Relaxed crystal structures

Cd6Si5Sb12 (I-43m), relaxed in r2SCAN:
{"group": "I-43m", "cell": {"a": 11.579}, "sites": [["Cd", "12d", 0.25, 0.5, 0], ["Si", "2a", 0, 0, 0], ["Si", "8c", 0.3795, 0.3795, 0.3795], ["Sb", "24g", 0.414, 0.414, 0.1609]]}

Ge18Si5 (I-43m), relaxed in r2SCAN:
{"group": "I-43m", "cell": {"a": 10.374}, "sites": [["Ge", "12d", 0.25, 0.5, 0], ["Si", "2a", 0, 0, 0], ["Si", "8c", 0.3673, 0.3673, 0.3673], ["Ge", "24g", 0.4151, 0.4151, 0.1478]]}

AuSi2Sb3 (Cc), relaxed in r2SCAN:
{"group": "Cc", "cell": {"a": 7.423, "b": 12.916, "c": 7.432, "beta": 108.54}, "sites": [["Au", "4a", 0, 0.0876, 0], ["Si", "4a", 0.0175, 0.4187, 0.0098], ["Si", "4a", -0.0005, 0.7474, 0.0078], ["Sb", "4a", 0.3783, 0.0814, 0.1344], ["Sb", "4a", 0.3826, 0.4149, 0.1253], ["Sb", "4a", 0.377, 0.7554, 0.1299]]}

AuGaSi2Sb4 (I-4), relaxed in r2SCAN:
{"group": "I-4", "cell": {"a": 6.127, "c": 12.043}, "sites": [["Au", "2a", 0, 0, 0], ["Si", "2c", 0, 0.5, 0.25], ["Ga", "2d", 0, 0.5, 0.75], ["Si", "2b", 0, 0, 0.5], ["Sb", "8g", 0.2491, 0.258, 0.123]]}

RbSn16Si3Sb3 (R3m), relaxed in r2SCAN:
{"group": "R3m", "cell": {"a": 16.547, "c": 10.155}, "sites": [["Rb", "3a", 0, 0, 0.3869], ["Sn", "3a", 0, 0, 0.7654], ["Sb", "9b", -0.0766, 0.0766, 0.0654], ["Si", "9b", -0.0874, 0.0874, 0.6576], ["Sn", "9b", -0.1458, 0.1458, 0.866], ["Sn", "18c", 0.0277, 0.7977, 0.2358], ["Sn", "18c", -0.0067, 0.7532, 0.5095]]}

Ba2SiSb4 (I-42d), relaxed in r2SCAN:
{"group": "I-42d", "cell": {"a": 11.232, "c": 8.105}, "sites": [["Ba", "8d", 0.3768, 0.25, 0.125], ["Si", "4a", 0, 0, 0], ["Sb", "16e", 0.0714, 0.1449, 0.22]]}

Ba2SiAs4 (I-42d), relaxed in r2SCAN:
{"group": "I-42d", "cell": {"a": 10.378, "c": 7.558}, "sites": [["Ba", "8d", 0.3775, 0.25, 0.125], ["Si", "4a", 0, 0, 0], ["As", "16e", 0.0677, 0.1498, 0.211]]}

Sr2SiSb4 (I-42d), relaxed in r2SCAN:
{"group": "I-42d", "cell": {"a": 10.992, "c": 7.836}, "sites": [["Sr", "8d", 0.371, 0.25, 0.125], ["Si", "4a", 0, 0, 0], ["Sb", "16e", 0.0702, 0.146, 0.2295]]}

Ba2SiSb2As2 (Fdd2), relaxed in r2SCAN:
{"group": "Fdd2", "cell": {"a": 15.088, "b": 15.559, "c": 7.787}, "sites": [["Ba", "16b", 0.3017, 0.9302, 0.135], ["Si", "8a", 0, 0, 0.0544], ["As", "16b", 0.1089, 0.0349, 0.2559], ["Sb", "16b", 0.0468, 0.8939, 0.8216]]}

Ra2SiSb4 (I-42d), relaxed in r2SCAN:
{"group": "I-42d", "cell": {"a": 11.411, "c": 8.24}, "sites": [["Ra", "8d", 0.3784, 0.25, 0.125], ["Si", "4a", 0, 0, 0], ["Sb", "16e", 0.0702, 0.1448, 0.2153]]}

Ba2SiSb4 (Cm), relaxed in r2SCAN:
{"group": "Cm", "cell": {"a": 24.232, "b": 4.398, "c": 4.516, "beta": 100.82}, "sites": [["Ba", "2a", 0.1186, 0, 0.1186], ["Ba", "2a", 0.8791, 0, 0.8796], ["Si", "2a", 0.7478, 0, 0.2498], ["Sb", "2a", 0.312, 0, 0.3137], ["Sb", "2a", 0.6864, 0, 0.688], ["Sb", "2a", 0.5004, 0, 0.9338], ["Sb", "2a", -0.0032, 0, 0.5042]]}

Ba2SiSb4 (P-1), relaxed in r2SCAN:
{"group": "P-1", "cell": {"a": 6.62, "b": 6.712, "c": 10.909, "alpha": 91.57, "beta": 88.02, "gamma": 93.46}, "sites": [["Ba", "2i", 0.2627, -0.0066, 0.2511], ["Ba", "2i", 0.7609, 0.4865, 0.2517], ["Si", "2i", 0.0005, 0.2501, 0.5006], ["Sb", "2i", 0.2419, 0.0151, 0.6007], ["Sb", "2i", 0.749, 0.4931, 0.6027], ["Sb", "2i", 0.5268, 0.7191, 0.0085], ["Sb", "2i", 0.0271, 0.2196, 0.0063]]}

Ba2SiSb4 (C2/m), relaxed in r2SCAN:
{"group": "C2/m", "cell": {"a": 22.995, "b": 6.751, "c": 6.782, "beta": 110.73}, "sites": [["Ba", "4i", 0.1305, 0, 0.3822], ["Ba", "4i", 0.618, 0, 0.8725], ["Si", "4g", 0, 0.2489, 0], ["Sb", "4i", 0.0459, 0, 0.8034], ["Sb", "4i", 0.5565, 0, 0.2975], ["Sb", "8j", 0.252, 0.2144, 0.2114]]}
